Relaxed surfaces of CaCrTiP3O12 (R3c)

Miller indices refer to the conventional cell with roughly a = 8.6 Å, c = 21.9 Å. A slab's termination, or an adsorbate's site, needn't be the most stable one. Unless it was free, the lattice is the bulk crystal's, which may come from another functional.

A (10-14) slab (6 Ca, 6 Cr, 72 O, 18 P and 6 Ti atoms), relaxed in r2SCAN+U with the first 40 atoms held:
108
Lattice="8.529 0 0 0 12.2233 0 0 0 27.9179" pbc="T T F"
O 4.896 0.122 11.658
O 3.633 6.234 11.658
O 0.562 0.347 11.885
O 7.967 6.458 11.885
O 0.714 2.784 12.093
O 7.815 8.896 12.093
Ti 0 4.527 12.15
Ti 0 10.638 12.15
O 2.755 1.348 12.559
O 5.774 7.459 12.559
P 1.237 1.467 12.712
P 7.292 7.578 12.712
O 6.927 4.024 13.004
O 1.602 10.136 13.004
O 5.143 2.228 13.206
O 3.386 8.34 13.206
O 0.889 5.02 13.736
O 7.64 11.132 13.736
Ca 4.265 0.163 13.93
Ca 4.265 6.274 13.93
P 6.063 3.181 13.972
P 2.466 9.292 13.972
O 0.931 1.343 14.182
O 7.598 7.455 14.182
O 5.196 4.215 14.729
O 3.333 10.327 14.729
O 6.884 2.339 14.914
O 1.645 8.451 14.914
P 1.228 4.908 15.242
P 7.301 11.019 15.242
O 2.772 4.999 15.305
O 5.757 11.11 15.305
Cr 0 1.847 15.796
Cr 0 7.958 15.796
O 0.714 3.639 15.87
O 7.815 9.751 15.87
O 0.631 6.073 16.033
O 7.898 12.185 16.033
O 3.703 0.186 16.26
O 4.826 6.298 16.26
O 4.013 0.291 7.556
O 3.741 2.851 7.569
O 4.517 6.403 7.557
O 4.789 8.963 7.569
O 1.736 1.277 7.84
O 6.794 7.389 7.841
Ti 4.406 4.574 8.057
Ti 4.124 10.686 8.057
P 3.176 1.503 8.189
P 5.354 7.614 8.189
O 6.1 4.161 8.461
O 2.429 10.273 8.461
O 7.613 2.197 9.013
O 0.917 8.309 9.013
Ca 0.436 0.53 9.549
O 3.497 4.879 9.534
Ca 8.095 6.641 9.549
O 5.033 10.991 9.535
P 6.798 3.285 9.63
P 1.731 9.397 9.63
O 3.337 1.524 9.713
O 5.192 7.636 9.713
O 7.643 4.378 10.313
O 0.886 10.49 10.313
O 5.697 2.798 10.519
O 2.832 8.91 10.519
O 1.477 5.186 10.893
O 7.052 11.298 10.894
P 2.986 5.019 11.023
P 5.544 11.131 11.023
Cr 4.219 2.037 11.459
Cr 4.31 8.149 11.459
O 3.412 3.782 11.76
O 5.117 9.894 11.761
O 3.408 2.623 16.264
O 5.121 8.734 16.263
Ti 4.223 4.34 16.561
Ti 4.306 10.453 16.561
O 1.465 1.124 16.909
O 7.064 7.235 16.909
P 2.969 1.338 16.981
P 5.56 7.45 16.981
O 5.694 3.585 17.34
O 2.835 9.696 17.34
O 7.681 2.076 17.593
O 0.848 8.188 17.593
O 3.442 4.846 18.13
O 5.087 10.957 18.131
P 6.791 3.093 18.328
P 1.738 9.204 18.327
Ca 0.226 6.022 18.387
Ca 8.304 12.134 18.387
O 3.29 1.388 18.471
O 5.238 7.501 18.471
O 7.51 4.279 18.869
O 1.02 10.391 18.868
O 6.106 2.246 19.438
O 2.423 8.358 19.438
P 3.151 4.903 19.699
P 5.379 11.014 19.7
O 1.673 5.111 19.822
O 6.856 11.222 19.822
Cr 4.367 1.825 19.895
Cr 4.162 7.937 19.895
O 3.677 3.577 20.282
O 3.943 6.078 20.309
O 4.852 9.689 20.283
O 4.586 12.189 20.309

A (11-20) slab (6 Ca, 6 Cr, 72 O, 18 P and 6 Ti atoms), relaxed in r2SCAN+U:
108
Lattice="8.7559 0 0 0.4479 12.2151 0 0 0 29.0928" pbc="T T F"
O 8.73 3.495 7.189
O 6.411 7.338 7.555
O 3.572 10.826 7.583
Ca 7.702 5.446 7.659
P 8.746 2.803 8.541
O 8.106 1.449 8.7
P 5.863 7.438 8.957
P 3.424 10.907 9.035
O 4.364 7.586 9.112
O 1.407 2.772 9.154
O 7.856 3.902 9.368
O 2.311 0.036 9.536
O 6.386 6.052 9.574
O 2.583 9.798 9.735
O 6.555 8.597 9.76
O 4.867 10.79 9.754
Ca 0.535 12.155 10.193
Cr 2.602 1.841 10.338
Cr 2.887 7.97 10.36
Ti 6.409 10.32 10.532
Ti 6.547 4.44 10.65
O 2.826 6.031 10.73
O 6.468 0.062 10.759
O 6.189 2.579 10.907
O 3.01 3.55 11.099
O 8.379 10.128 11.076
O 4.188 1.056 11.151
O 1.124 8.088 11.165
P 5.664 1.231 11.434
P 3.408 4.921 11.579
O 4.976 4.979 11.556
O 1.317 1.344 11.676
O 7.746 4.923 11.91
O 3.884 8.364 11.908
P 0.347 9.084 12.007
O 5.83 9.992 12.225
O 5.871 1.127 12.95
O 8.104 8.38 12.901
P 4.721 9.131 12.885
O 1.338 9.938 12.869
O 3.051 5.113 13.086
P 1.271 1.364 13.231
P 7.647 4.862 13.461
O 8.571 1.243 13.583
O 3.942 10.175 13.691
O 2.098 0.176 13.764
O 1.915 2.651 13.785
O 5.372 8.136 13.826
O 6.943 3.603 13.879
O 0.344 4.965 13.902
O 6.844 6.046 13.964
Ca 4.386 0.012 14.442
Cr 6.985 1.787 14.518
Ti 2.154 10.472 14.479
Ti 1.93 4.365 14.616
Cr 7.209 7.895 14.577
Ca 4.609 6.12 14.654
O 7.068 12.154 15.132
O 7.166 9.711 15.215
O 0.568 11.073 15.193
O 5.149 2.029 15.267
O 2.321 6.284 15.33
O 2.139 8.759 15.309
O 3.717 4.068 15.405
O 8.795 7.351 15.512
P 7.871 10.97 15.634
P 1.495 7.472 15.863
O 3.275 11.22 16.009
O 6.095 7.236 16.145
O 7.88 2.273 16.194
P 4.496 3.023 16.21
O 1.114 3.83 16.225
O 5.605 3.884 16.871
P 0.122 2.976 17.088
O 3.659 2.254 17.185
O 7.97 11.029 17.185
O 1.541 7.452 17.419
P 3.632 11.028 17.516
O 5.2 11.087 17.538
P 5.888 7.339 17.661
O 0.899 1.98 17.929
O 4.411 7.162 17.943
O 8.155 4.02 18.019
O 3.235 9.657 17.996
O 6.412 8.686 18.189
O 6.691 6.169 18.335
Ti 6.771 10.547 18.445
O 3.049 12.138 18.365
Ti 6.185 4.212 18.564
Cr 2.663 1.862 18.734
Cr 2.826 7.949 18.756
Ca 0.311 6.048 18.902
O 6.33 2.489 19.336
O 4.643 4.683 19.341
O 2.359 3.691 19.357
O 6.609 12.159 19.521
O 2.534 6.144 19.558
O 8.079 10.01 19.727
O 1.631 8.88 19.94
O 4.14 1.478 19.982
P 5.639 1.33 20.138
P 3.2 4.799 20.059
O 8.33 7.557 20.394
P 8.97 8.911 20.554
Ca 7.925 11.554 21.437
O 6.186 1.23 21.54
O 3.347 4.717 21.511
O 8.955 9.603 21.906

A (01-12) slab (4 Ca, 4 Cr, 48 O, 12 P and 4 Ti atoms), relaxed in r2SCAN+U with the first 28 atoms held:
72
Lattice="8.529 0 0 0 8.7559 0 0 0 27.2351" pbc="T T F"
O 5.196 3.731 11.589
O 7.598 8.109 11.589
Ti 4.265 1.941 11.806
Ti 0 6.319 11.806
P 1.228 3.244 12.3
P 3.036 7.622 12.3
O 3.376 0.374 12.357
O 2.772 3.184 12.393
O 0.889 4.752 12.357
O 1.493 7.562 12.393
O 0.631 2.496 13.494
O 3.633 6.874 13.494
Ca 0 0.227 13.618
Ca 4.265 4.605 13.618
O 4.826 2.277 13.727
O 7.967 6.655 13.727
O 5.196 0.019 14.806
O 7.02 1.641 14.751
O 7.598 4.396 14.806
O 5.774 6.019 14.751
P 5.502 1.492 14.876
P 7.292 5.87 14.876
Cr 0 2.802 15.369
Cr 4.265 7.18 15.369
O 0.878 1.026 15.655
O 3.386 5.404 15.655
O 1.645 3.701 15.828
O 2.619 8.079 15.828
O 3.966 1.639 7.63
O 0.717 6.306 7.554
Ca 0.652 8.282 8.431
O 1.573 1.57 8.603
P 3.109 1.214 8.732
P 1.293 5.563 8.729
O 0.865 4.12 8.772
O 2.81 5.666 8.8
O 2.99 8.405 8.936
Cr 0.054 2.577 9.389
Cr 4.167 6.865 9.387
O 7.64 0.803 9.556
O 5.289 5.293 9.558
O 6.932 3.451 9.788
O 5.777 7.96 9.769
O 0.694 6.34 10.027
O 3.586 1.806 10.127
P 6.081 4.456 10.528
P 6.689 0.103 10.56
O 0.729 2.465 11.108
O 3.566 6.829 11.137
O 5.942 1.117 11.442
O 6.969 5.402 11.416
O 5 2.242 16.137
O 7.797 6.648 16.115
P 1.803 0.297 16.648
P 2.413 4.7 16.641
O 7.803 2.952 17.163
O 4.949 7.198 17.287
O 2.696 1.309 17.418
O 1.524 5.648 17.462
O 3.329 3.98 17.715
O 0.988 8.267 17.698
Ti 4.315 2.219 17.779
Ti 8.412 6.701 17.798
O 7.355 5.158 18.382
O 5.149 0.713 18.451
P 7.364 3.536 18.49
O 7.073 7.866 18.454
P 5.528 7.981 18.509
O 5.743 3.303 18.559
Ca 4.859 5.339 18.791
O 8.021 3.094 19.719
O 5.008 7.311 19.749

A (11-26) slab (8 Ca, 8 Cr, 96 O, 24 P and 8 Ti atoms), relaxed in r2SCAN+U with the first 56 atoms held:
144
Lattice="12.2233 0 0 -5.9513 13.5209 0 0 0 27.6862" pbc="T T F"
P 3.341 1.116 11.63
P -0.883 10.731 11.624
O 2.944 6.787 11.677
O 0.507 6.998 11.824
O 1.508 4.704 11.897
O 1.664 13.118 11.928
O 2.389 2.236 12.057
O -0.792 9.25 12.064
O 2.66 10.443 12.069
O 5.341 13.222 12.363
O -4.448 11.355 12.531
O 4.185 0.613 12.825
O 4.536 8.905 12.79
O 7.62 1.848 12.874
O -0.771 11.54 12.938
O 6.394 4.165 13.033
O 5.32 6.426 13.03
P 7.739 0.362 13.219
O 3.96 4.296 13.161
P 3.502 9.971 13.225
O 0.283 2.97 13.442
O -1.576 7.144 13.393
Cr 2.167 3.644 13.462
Cr 8.279 3.644 13.462
O 10.071 2.945 13.623
P 5.228 4.986 13.589
O 8.771 5.486 13.764
Ca 0.484 8.283 13.848
Ca 6.595 8.283 13.848
O 4.345 11.101 13.862
O 9.056 0.067 13.975
P -4.324 11.541 14.02
O 2.549 9.348 14.248
Ti -1.264 12.894 14.151
Ti 4.847 12.894 14.151
O 0.668 13.511 14.221
P -0.883 2.661 14.384
P -2.61 6.567 14.39
O -3.007 12.237 14.437
O -5.444 12.448 14.584
O 1.664 5.048 14.688
O -4.443 10.155 14.657
O 11.431 1.18 14.823
O 2.66 2.373 14.829
O 8.661 7.686 14.816
O 5.341 5.151 15.123
O 7.775 3.285 15.29
O 4.536 0.835 15.55
O -1.766 6.064 15.585
O 1.668 7.299 15.633
O -0.771 3.469 15.698
O 0.443 9.615 15.793
O -0.632 11.876 15.789
O -1.992 9.746 15.921
P 3.502 1.901 15.985
P 1.788 5.813 15.979
O -0.927 8.67 7.264
O 0.18 6.436 7.613
O -2.311 6.58 7.68
O 4.246 9.673 7.82
O 6.287 5.873 7.879
P -1.026 7.338 7.976
O 3.8 5.743 8.077
Cr 2.007 6.397 8.147
Cr 8.133 6.178 8.225
O 2.119 8.274 8.32
P 5.135 5.417 8.801
P 3.2 9.278 8.815
Ca 0.164 9.778 8.802
O 8.6 4.705 9.19
O 7.821 7.701 9.226
O 2.316 10.501 9.208
O 5.301 4.016 9.282
O -0.926 7.748 9.529
Ca 5.586 10.416 9.512
O 1.524 5.849 9.804
O 7.781 10.008 9.963
O 5.165 6.341 10.09
O 3.942 8.791 10.09
O 11.263 0.957 10.213
O -1.509 3.698 10.171
O 6.488 12.267 10.304
O 4.082 12.211 10.399
P 9.466 4.448 10.463
P 7.833 8.555 10.483
O 4.367 1.602 10.63
O 0.316 11.064 10.694
O -2.108 11.032 10.78
Cr 2.22 11.701 10.81
Cr -3.914 11.755 10.818
P 5.285 13.127 10.831
O 2.452 0.025 11.011
O -2.276 5.865 10.997
Ca 6.138 2.882 11.104
Ca 0.175 2.665 11.2
P 1.622 6.071 11.314
O 6.55 8.345 11.32
O 8.477 3.852 11.447
Ti -1.477 7.41 11.436
Ti 4.656 7.435 11.446
O -3.181 8.328 11.376
O 4.127 8.18 16.114
O 4.682 12.682 16.092
O 6.564 8.287 16.183
Cr -3.768 9.019 16.32
Cr 2.381 9.021 16.284
P -0.723 10.44 16.325
O 3.294 10.671 16.495
Ca 6.688 0.343 16.632
O 4.355 3.032 16.642
O 3.096 5.472 16.708
P 7.882 3.425 16.814
Ca -5.164 13.487 16.846
Ti 4.939 4.823 16.873
Ti -1.262 4.909 16.906
O 0.599 5.426 16.901
O 2.567 1.265 16.989
P 5.319 7.963 17.02
P 3.686 11.998 17.075
O 9.237 4.075 17.173
O 6.704 4.357 17.279
O 2.527 12.855 17.445
O 7.679 2.092 17.471
O 5.361 6.558 17.602
O -3.23 7.697 17.552
O -4.259 10.345 17.611
O -0.63 10.656 17.854
O 1.98 8.88 18.154
O 5.255 8.933 18.233
O 4.662 11.764 18.313
O -1.613 5.992 18.354
O -4.354 12.54 18.715
P -2.557 7.156 18.814
P -4.183 11.068 18.967
O -1.428 8.281 19.179
Ti 5.003 10.303 19.349
Ti -1.046 9.948 19.485
P 2.022 9.033 19.685
O -2.831 10.71 19.689
O 6.814 10.58 19.857
O 8.838 6.88 19.981
O 3.319 9.976 20
O 0.727 9.932 20.064
O 2.083 7.815 20.485
